Relaxed crystal structures

ZnIn5S8 (F-43m), relaxed in r2SCAN+rVV10:
{"group": "F-43m", "cell": {"a": 10.789}, "sites": [["Zn", "4a", 0, 0, 0], ["In", "4c", 0.25, 0.25, 0.25], ["In", "16e", 0.6275, 0.6275, 0.6275], ["S", "16e", 0.3833, 0.3833, 0.3833], ["S", "16e", 0.8719, 0.8719, 0.8719]]}

ZnIn5S8 (F-43m), relaxed in PBEsol:
{"group": "F-43m", "cell": {"a": 10.776}, "sites": [["Zn", "4a", 0, 0, 0], ["In", "4c", 0.25, 0.25, 0.25], ["In", "16e", 0.6275, 0.6275, 0.6275], ["S", "16e", 0.3836, 0.3836, 0.3836], ["S", "16e", 0.8718, 0.8718, 0.8718]]}

InS (Fm-3m), relaxed in r2SCAN+rVV10:
{"group": "Fm-3m", "cell": {"a": 5.607}, "sites": [["In", "4a", 0, 0, 0], ["S", "4b", 0.5, 0.5, 0.5]]}
